Relaxed surfaces of Sb2Al2GeSiO12 (Cmm2)

Miller indices refer to the conventional cell with roughly a = 6.3 Å, b = 6.3 Å, c = 8.7 Å. A slab's termination, or an adsorbate's site, needn't be the most stable one. Unless it was free, the lattice is the bulk crystal's, which may come from another functional.

A (100) slab (8 Al, 4 Ge, 48 O, 8 Sb and 4 Si atoms), relaxed in r2SCAN+rVV10:
72
Lattice="6.2778 0 0 0 8.7213 0 0 0 26.3055" pbc="T T F"
O 0 1.464 7.081
O 0 4.362 7.149
O 0 7.211 7.127
Ge 0 2.922 8.139
Al 0 5.8 8.214
O 1.953 2.84 8.28
O 4.325 2.84 8.28
O 1.976 5.982 8.336
O 4.302 5.982 8.336
Sb 0 8.677 8.287
O 2.033 8.619 8.388
O 4.245 8.619 8.388
Sb 3.139 4.387 8.526
Al 3.139 1.394 8.607
Si 3.139 7.303 8.686
O 0 4.381 9.546
O 0 1.494 9.591
O 0 7.245 9.736
O 3.139 1.486 10.404
O 3.139 4.388 10.443
O 3.139 7.223 10.36
Al 0 1.435 11.451
Sb 0 4.4 11.48
Si 0 7.284 11.479
O 1.263 2.874 11.555
O 5.015 2.874 11.555
O 1.225 5.952 11.571
O 5.053 5.952 11.571
O 1.163 8.657 11.571
O 5.115 8.657 11.571
Ge 3.139 2.922 11.671
Al 3.139 5.836 11.68
Sb 3.139 8.705 11.7
O 3.139 4.377 12.82
O 3.139 1.515 12.902
O 3.139 7.221 12.942
O 0 1.515 13.404
O 0 7.221 13.363
O 0 4.377 13.486
Ge 0 2.922 14.634
Al 0 5.836 14.625
Sb 0 8.705 14.606
O 1.914 5.952 14.735
O 4.364 5.952 14.735
O 1.976 8.657 14.734
O 4.302 8.657 14.734
O 1.876 2.874 14.75
O 4.402 2.874 14.75
Sb 3.139 4.4 14.825
Si 3.139 7.284 14.826
Al 3.139 1.435 14.854
O 0 1.486 15.901
O 0 4.388 15.863
O 0 7.223 15.946
O 3.139 7.245 16.57
O 3.139 1.494 16.714
O 3.139 4.381 16.76
Si 0 7.303 17.619
Al 0 1.394 17.698
Sb 0 4.387 17.78
O 1.106 8.619 17.918
O 5.172 8.619 17.918
O 1.186 2.84 18.025
O 5.092 2.84 18.025
O 1.163 5.982 17.97
O 5.115 5.982 17.97
Sb 3.139 8.677 18.019
Al 3.139 5.8 18.092
Ge 3.139 2.922 18.167
O 3.139 1.464 19.224
O 3.139 4.362 19.156
O 3.139 7.211 19.179

A (010) slab (8 Al, 4 Ge, 48 O, 8 Sb and 4 Si atoms), relaxed in r2SCAN+rVV10:
72
Lattice="6.2753 0 0 0 8.7213 0 0 0 26.1995" pbc="T T F"
O 0 2.869 7.047
O 0 5.965 7.089
O 0 8.606 7.169
Al 0 1.401 8.099
O 1.94 1.519 8.243
O 4.335 1.519 8.243
Sb 0 4.38 8.176
O 1.914 7.199 8.241
O 4.361 7.199 8.241
Si 0 7.294 8.16
O 2.006 4.367 8.298
O 4.27 4.367 8.298
Sb 3.138 8.692 8.499
Ge 3.138 2.937 8.572
Al 3.138 5.812 8.576
O 0 5.936 9.514
O 0 8.647 9.489
O 0 2.888 9.582
O 3.138 2.867 10.356
O 3.138 5.937 10.378
O 3.138 8.658 10.421
Ge 0 2.912 11.412
Al 0 5.845 11.394
Sb 0 8.689 11.44
O 1.255 1.491 11.52
O 5.021 1.491 11.52
O 1.184 4.387 11.52
O 5.092 4.387 11.52
O 1.319 7.223 11.509
O 4.956 7.223 11.509
Al 3.138 1.423 11.635
Si 3.138 7.28 11.611
Sb 3.138 4.399 11.651
O 3.138 8.634 12.735
O 3.138 2.864 12.849
O 3.138 5.969 12.808
O 0 2.864 13.35
O 0 5.969 13.392
O 0 8.634 13.465
Sb 0 4.399 14.549
Al 0 1.423 14.565
Si 0 7.28 14.589
O 1.883 1.491 14.679
O 4.392 1.491 14.679
O 1.954 4.387 14.68
O 4.321 4.387 14.68
O 1.818 7.223 14.69
O 4.457 7.223 14.69
Ge 3.138 2.912 14.787
Al 3.138 5.845 14.805
Sb 3.138 8.689 14.759
O 0 2.867 15.843
O 0 5.937 15.821
O 0 8.658 15.779
O 3.138 2.888 16.618
O 3.138 5.936 16.685
O 3.138 8.647 16.71
Ge 0 2.937 17.627
Al 0 5.812 17.623
Sb 0 8.692 17.7
O 1.132 4.367 17.901
O 5.143 4.367 17.901
O 1.197 1.519 17.957
O 5.078 1.519 17.957
Sb 3.138 4.38 18.024
O 1.223 7.199 17.958
O 5.052 7.199 17.958
Si 3.138 7.294 18.039
Al 3.138 1.401 18.1
O 3.138 8.606 19.031
O 3.138 5.965 19.111
O 3.138 2.869 19.152

A (110) slab (6 Al, 3 Ge, 36 O, 6 Sb and 3 Si atoms), relaxed in r2SCAN+rVV10 with the first 20 atoms held:
54
Lattice="4.4382 0 0 0 8.7213 0 0 0 27.184" pbc="T T F"
O 0.923 7.222 11.168
O 3.103 2.868 11.578
O 3.077 5.95 11.605
O 3.033 8.641 11.649
Al 2.218 1.423 12.463
Sb 2.218 4.393 12.463
Si 2.218 7.28 12.463
O 1.333 2.868 13.348
O 1.36 5.95 13.321
O 1.404 8.641 13.277
O 3.556 1.489 13.801
O 3.513 7.222 13.758
O 3.606 4.379 13.852
Ge 4.436 2.911 14.682
Al 4.436 5.842 14.682
Sb 4.436 8.686 14.682
O 0.828 4.379 15.512
O 0.878 1.489 15.563
O 0.922 7.222 15.606
O 3.102 2.868 16.016
O 2.808 2.869 6.989
O 2.867 5.994 7.074
O 2.881 8.588 7.16
Al 2.342 1.375 7.973
Sb 2.243 4.395 7.986
Si 2.378 7.319 8.076
O 1.194 2.878 8.813
O 1.243 5.952 8.798
O 1.303 8.638 8.792
O 3.508 1.491 9.385
O 3.545 4.39 9.429
O 3.479 7.209 9.377
Ge 4.424 2.921 10.227
Al 0.002 5.834 10.244
Sb 0.01 8.7 10.252
O 0.881 1.508 11.119
O 0.831 4.38 11.061
O 3.073 5.959 16.052
O 3.032 8.649 16.101
Al 2.218 1.427 16.902
Sb 2.224 4.396 16.905
Si 2.201 7.284 16.907
O 1.29 2.851 17.733
O 1.304 5.949 17.738
O 1.344 8.654 17.691
O 3.37 7.236 18.245
O 3.432 1.509 18.352
O 3.501 4.369 18.363
Al 0.095 5.769 19.126
Sb 0.005 8.69 19.109
Ge 0.165 2.939 19.162
O 0.688 1.483 20.127
O 0.701 4.339 20.055
O 0.503 7.201 20.162

A (010) slab (12 Al, 6 Ge, 72 O, 12 Sb and 6 Si atoms), relaxed in r2SCAN+rVV10 with the first 36 atoms held:
108
Lattice="6.2753 0 0 0 8.7213 0 0 0 32.4773" pbc="T T F"
O 0 2.868 13.418
O 0 5.95 13.455
O 0 8.641 13.517
Al 0 1.423 14.669
O 1.893 1.489 14.669
O 4.383 1.489 14.669
Ge 3.138 2.911 14.669
Sb 0 4.393 14.669
O 1.964 4.379 14.669
O 4.312 4.379 14.669
Al 3.138 5.842 14.669
O 1.831 7.222 14.669
O 4.444 7.222 14.669
Si 0 7.28 14.669
Sb 3.138 8.686 14.669
O 0 8.641 15.821
O 0 2.868 15.921
O 0 5.95 15.883
O 3.138 2.868 16.557
O 3.138 5.95 16.594
O 3.138 8.641 16.656
Al 3.138 1.423 17.808
O 1.245 1.489 17.808
O 5.03 1.489 17.808
Ge 0 2.911 17.808
O 1.174 4.379 17.808
Sb 3.138 4.393 17.808
O 5.101 4.379 17.808
Al 0 5.842 17.808
O 1.306 7.222 17.808
O 4.969 7.222 17.808
Si 3.138 7.28 17.808
Sb 0 8.686 17.808
O 3.138 5.95 19.022
O 3.138 8.641 18.96
O 3.138 2.868 19.059
O 0 2.867 7.083
O 0 5.957 7.122
O 0 8.604 7.201
Al 0 1.399 8.136
O 1.94 1.516 8.234
O 4.335 1.516 8.234
Sb 0 4.375 8.217
O 1.914 7.193 8.237
O 4.361 7.193 8.237
Si 0 7.29 8.19
O 2.007 4.364 8.295
O 4.268 4.364 8.295
Ge 3.138 2.932 8.548
Sb 3.138 8.688 8.475
Al 3.138 5.81 8.553
O 0 5.932 9.549
O 0 8.643 9.527
O 0 2.885 9.624
O 3.138 2.859 10.331
O 3.138 5.94 10.355
O 3.138 8.652 10.395
O 1.258 1.488 11.541
O 5.018 1.488 11.541
Ge 0 2.908 11.476
O 1.188 4.384 11.537
O 5.087 4.384 11.537
Al 0 5.84 11.455
O 1.323 7.217 11.527
O 4.953 7.217 11.527
Sb 0 8.686 11.492
Al 3.138 1.418 11.59
Sb 3.138 4.395 11.605
Si 3.138 7.277 11.576
O 3.138 8.636 12.689
O 3.138 2.858 12.802
O 3.138 5.96 12.772
O 0 2.858 19.675
O 0 5.96 19.705
O 0 8.636 19.788
Al 0 1.418 20.888
O 1.88 1.488 20.936
O 4.395 1.488 20.936
Sb 0 4.395 20.873
O 1.95 4.384 20.94
O 4.326 4.384 20.94
O 1.815 7.217 20.95
O 4.46 7.217 20.95
Si 0 7.277 20.901
Ge 3.138 2.908 21.002
Al 3.138 5.84 21.022
Sb 3.138 8.686 20.986
O 0 2.859 22.146
O 0 5.94 22.122
O 0 8.652 22.082
O 3.138 2.885 22.854
O 3.138 5.932 22.929
O 3.138 8.643 22.951
Ge 0 2.932 23.93
Al 0 5.81 23.924
Sb 0 8.688 24.003
O 1.197 1.516 24.244
O 5.078 1.516 24.244
O 1.131 4.364 24.182
O 5.145 4.364 24.182
O 1.224 7.193 24.24
O 5.052 7.193 24.24
Al 3.138 1.399 24.341
Sb 3.138 4.375 24.26
Si 3.138 7.29 24.287
O 3.138 8.604 25.276
O 3.138 2.867 25.394
O 3.138 5.957 25.356
